Relaxed surfaces of IrAs3Sr2In2 (P-6m2)

Miller indices refer to the conventional cell with roughly a = 4.2 Å, c = 13.7 Å. A slab's termination, or an adsorbate's site, needn't be the most stable one. Unless it was free, the lattice is the bulk crystal's, which may come from another functional.

A (0001) slab (6 As, 4 In, 2 Ir and 4 Sr atoms), relaxed in r2SCAN:
16
Lattice="4.1993 0 0 0 7.2735 0 0 0 26.4632" pbc="T T F"
In 4.191 5.052 7.14
In 2.092 1.143 8.261
As 4.191 2.591 8.716
As 2.092 5.97 8.896
Sr 2.092 3.663 10.962
Sr 4.191 7.215 10.977
As 2.092 1.191 13.237
Ir 4.191 2.408 13.195
As 4.191 4.828 13.231
Ir 2.092 6.045 13.273
Sr 4.191 0.026 15.505
Sr 2.092 3.578 15.49
As 4.191 2.334 17.571
As 2.092 6.228 17.752
In 4.191 4.78 18.207
In 2.092 1.415 19.328

A (10-13) slab (24 As, 16 In, 8 Ir and 16 Sr atoms), relaxed in r2SCAN with the first 28 atoms held:
64
Lattice="8.3987 0 0 2.0997 17.6376 0 0 0 26.8299" pbc="T T F"
As 4.199 15.798 11.725
As 8.399 15.798 11.725
Ir 2.1 10.139 11.898
Ir 6.299 10.139 11.898
As 4.199 4.48 12.071
As 8.399 4.48 12.071
In 2.1 2.793 12.286
In 6.299 2.793 12.286
Sr 2.1 6.828 12.377
Sr 6.299 6.828 12.377
Sr 4.199 12.7 12.372
Sr 8.399 12.7 12.372
As 4.199 9.389 12.851
As 8.399 9.389 12.851
In 2.1 15.985 13.415
In 6.299 15.985 13.415
As 2.1 13.549 14.583
As 6.299 13.549 14.583
Ir 4.199 7.889 14.756
Ir 8.399 7.889 14.756
As 2.1 2.23 14.929
As 6.299 2.23 14.929
In 4.199 0.544 15.144
In 8.399 0.544 15.144
Sr 4.199 4.578 15.234
Sr 8.399 4.578 15.234
Sr 2.1 10.451 15.229
Sr 6.299 10.451 15.229
As 4.197 0.497 8.711
In 8.404 2.728 8.651
As 8.396 0.261 8.829
As 2.112 6.885 9.035
As 6.29 6.88 9.03
Ir 4.197 12.426 9.348
Ir 8.402 12.418 9.345
In 8.401 5.392 9.519
Sr 4.204 9.236 9.517
Sr 8.396 9.208 9.525
Sr 6.299 15.106 9.487
Sr 2.099 14.939 9.552
In 4.2 5.507 9.658
As 2.1 11.633 10.013
As 6.3 11.661 10.03
In 2.245 0.6 10.438
In 6.149 0.602 10.437
As 2.1 7.165 15.73
As 6.299 7.152 15.715
In 4.203 13.486 16.291
In 8.394 13.487 16.291
In 4.199 16.074 17.476
In 8.398 16.074 17.476
Ir 6.299 5.642 17.604
Ir 2.099 5.684 17.644
As 4.121 11.195 17.556
As 8.476 11.197 17.558
As 4.199 0.043 17.899
As 8.399 0.042 17.898
Sr 6.299 2.394 18.049
Sr 2.099 2.39 18.054
Sr 4.216 8.068 18.066
Sr 8.382 8.07 18.064
As 4.197 4.834 18.4
As 8.4 4.837 18.402
In 6.299 10.561 18.934

A (10-11) slab (9 As, 6 In, 3 Ir and 6 Sr atoms), relaxed in r2SCAN with the first 10 atoms held:
24
Lattice="4.1993 0 0 2.0997 14.3276 0 0 0 26.3087" pbc="T T F"
Sr 2.1 1.307 11.218
In 4.199 7.439 11.573
Ir 2.1 13.097 11.805
As 4.199 2.967 12.906
As 4.199 12.789 12.977
Sr 2.1 10.251 13.565
As 4.199 7.976 14.221
In 2.1 3.812 14.382
Sr 4.199 0.384 14.735
In 2.1 6.515 15.091
Sr 4.199 2.142 7.898
Ir 4.199 14.121 8.584
As 2.1 3.87 9.278
As 2.1 13.61 9.469
Sr 4.199 11.083 10.062
In 4.199 4.733 10.708
As 2.1 8.896 10.713
Ir 4.199 12.232 15.342
As 2.1 11.868 16.355
As 2.1 1.956 16.546
Sr 4.199 9.55 16.962
In 4.199 3.268 17.301
As 2.1 7.414 17.904
In 4.199 5.902 18.077

A (10-12) slab (24 As, 16 In, 8 Ir and 16 Sr atoms), relaxed in r2SCAN with the first 26 atoms held:
64
Lattice="8.3987 0 0 0 15.6511 0 0 0 28.2806" pbc="T T F"
Ir 2.1 11.708 12.124
Ir 6.299 11.708 12.124
Sr 0 14.312 12.122
Sr 4.199 14.312 12.122
In 2.1 2.081 12.548
In 6.299 2.081 12.548
Sr 2.1 8.539 13.199
Sr 6.299 8.539 13.199
As 0 11.144 13.197
As 4.199 11.144 13.197
As 0 6.175 13.327
As 4.199 6.175 13.327
In 2.1 4.556 13.846
In 6.299 4.556 13.846
As 2.1 15.55 14.14
As 6.299 15.55 14.14
Ir 0 10.017 15.344
Ir 4.199 10.017 15.344
Sr 2.1 12.622 15.342
Sr 6.299 12.622 15.342
In 0 0.391 15.768
In 4.199 0.391 15.768
Sr 0 6.849 16.419
Sr 4.199 6.849 16.419
As 2.1 9.454 16.417
As 6.299 9.454 16.417
As 2.1 3.156 7.637
Sr 6.299 0.198 8.94
Sr 2.1 0.352 8.932
Ir 4.21 13.48 9.216
Ir 8.388 13.48 9.216
In 0.439 3.935 9.475
In 3.76 3.935 9.475
Sr 0.005 10.264 9.938
Sr 4.194 10.264 9.938
As 6.299 8.019 10.027
As 2.1 12.815 9.991
As 6.299 12.788 9.992
As 2.1 8.025 10.056
In 4.219 6.497 10.581
In 8.379 6.497 10.581
As 4.248 1.655 10.876
As 8.35 1.655 10.876
As 2.1 4.453 16.576
As 6.299 4.454 16.582
In 4.203 2.874 17.119
In 8.395 2.874 17.119
As 4.233 13.821 17.394
As 8.365 13.821 17.394
Ir 6.299 8.268 18.527
In 2.1 14.743 18.504
Ir 2.1 8.376 18.561
Sr 4.299 10.803 18.75
Sr 8.299 10.803 18.75
In 6.299 14.062 19.241
As 0.013 7.673 19.48
As 4.186 7.673 19.48
Sr 2.1 5.281 19.62
Sr 6.299 5.302 19.615
In 6.299 1.221 19.732
In 2.1 1.523 19.817
As 4.254 2.966 19.945
As 8.344 2.966 19.945
As 6.299 12.03 20.7

A (20-21) slab (18 As, 12 In, 6 Ir and 12 Sr atoms), relaxed in r2SCAN with the first 20 atoms held:
48
Lattice="4.1993 0 0 2.0997 27.9542 0 0 0 28.5027" pbc="T T F"
As 4.199 3.672 11.87
Sr 2.1 15.553 12.207
As 4.199 8.807 12.544
As 4.199 27.166 12.508
Ir 4.199 13.11 13.109
In 2.1 4.696 13.227
Sr 2.1 24.722 13.41
In 2.1 7.467 13.591
As 4.199 17.412 13.673
Sr 4.199 1.34 14.01
As 2.1 12.952 14.311
As 4.199 22.548 14.347
Ir 4.199 26.85 14.912
In 2.1 18.437 15.03
Sr 4.199 10.508 15.213
In 2.1 21.208 15.394
As 2.1 3.199 15.476
Sr 4.199 15.08 15.813
As 2.1 8.334 16.15
As 2.1 26.693 16.114
Ir 4.199 27.822 8.053
Sr 4.199 15.981 8.808
As 2.1 27.694 9.063
Ir 2.1 13.731 9.786
Sr 4.199 25.216 9.79
As 2.1 17.861 9.969
Sr 2.1 1.92 10.454
As 4.199 13.33 10.727
As 2.1 23.115 10.67
In 4.199 18.919 11.267
Ir 2.1 27.334 11.397
Sr 2.1 10.884 11.628
In 4.199 21.768 11.591
Ir 2.1 12.672 16.73
In 4.199 4.188 16.842
Sr 4.199 24.363 16.854
In 4.199 7.04 17.214
Sr 2.1 0.807 17.448
As 2.1 16.846 17.41
As 4.199 12.435 17.787
In 4.199 18.234 18.001
As 2.1 22.416 18.106
In 4.199 20.936 18.455
Sr 2.1 10.206 18.683
As 4.199 2.452 19.185
In 2.1 3.885 19.753
As 4.199 8.136 19.906
In 2.1 6.617 20.135

A (20-23) slab (21 As, 14 In, 7 Ir and 14 Sr atoms), relaxed in r2SCAN with the first 23 atoms held:
56
Lattice="4.1993 0 0 2.0997 29.7866 0 0 0 28.3214" pbc="T T F"
In 4.199 6.86 12.161
As 4.199 27.567 12.496
Sr 4.199 15.041 12.776
In 2.1 18.486 12.83
Sr 2.1 24.977 12.779
As 4.199 2.262 12.957
Ir 2.1 12.451 13.06
As 4.199 22.64 13.162
In 2.1 21.087 13.853
As 4.199 12.007 14.188
In 2.1 2.927 14.522
Sr 2.1 9.418 14.471
Sr 2.1 29.268 14.468
As 2.1 16.489 14.649
Ir 4.199 26.679 14.752
As 4.199 7.081 14.854
In 2.1 5.528 15.545
As 2.1 26.234 15.88
Sr 2.1 13.709 16.16
In 4.199 17.154 16.214
Sr 4.199 23.645 16.163
As 2.1 0.93 16.341
Ir 4.199 11.119 16.444
As 2.1 19.323 7.841
Sr 4.199 2.1 7.878
Ir 4.199 29.494 8.318
As 2.1 28.831 9.092
In 4.199 19.775 9.271
Sr 4.199 26.298 9.32
Sr 2.1 16.551 9.38
As 2.1 3.614 9.46
As 2.1 24.05 9.727
Ir 4.199 13.936 9.982
In 4.199 22.57 10.383
As 2.1 13.32 10.814
In 4.199 4.219 11.016
Sr 2.1 0.845 11.146
Sr 4.199 10.685 11.063
As 4.199 17.888 11.309
Ir 2.1 27.931 11.303
As 2.1 8.414 11.454
As 2.1 21.316 16.613
In 4.199 19.789 17.309
As 2.1 10.61 17.402
Sr 4.199 7.997 17.789
Sr 4.199 27.965 17.926
In 4.199 1.085 18.133
As 4.199 15.073 18.144
Ir 2.1 25.456 18.144
In 4.199 3.996 18.315
As 2.1 5.724 18.317
In 2.1 16.334 19.008
As 4.199 24.942 19.129
Sr 2.1 22.601 19.515
As 4.199 20.336 20.138
In 2.1 18.799 20.236
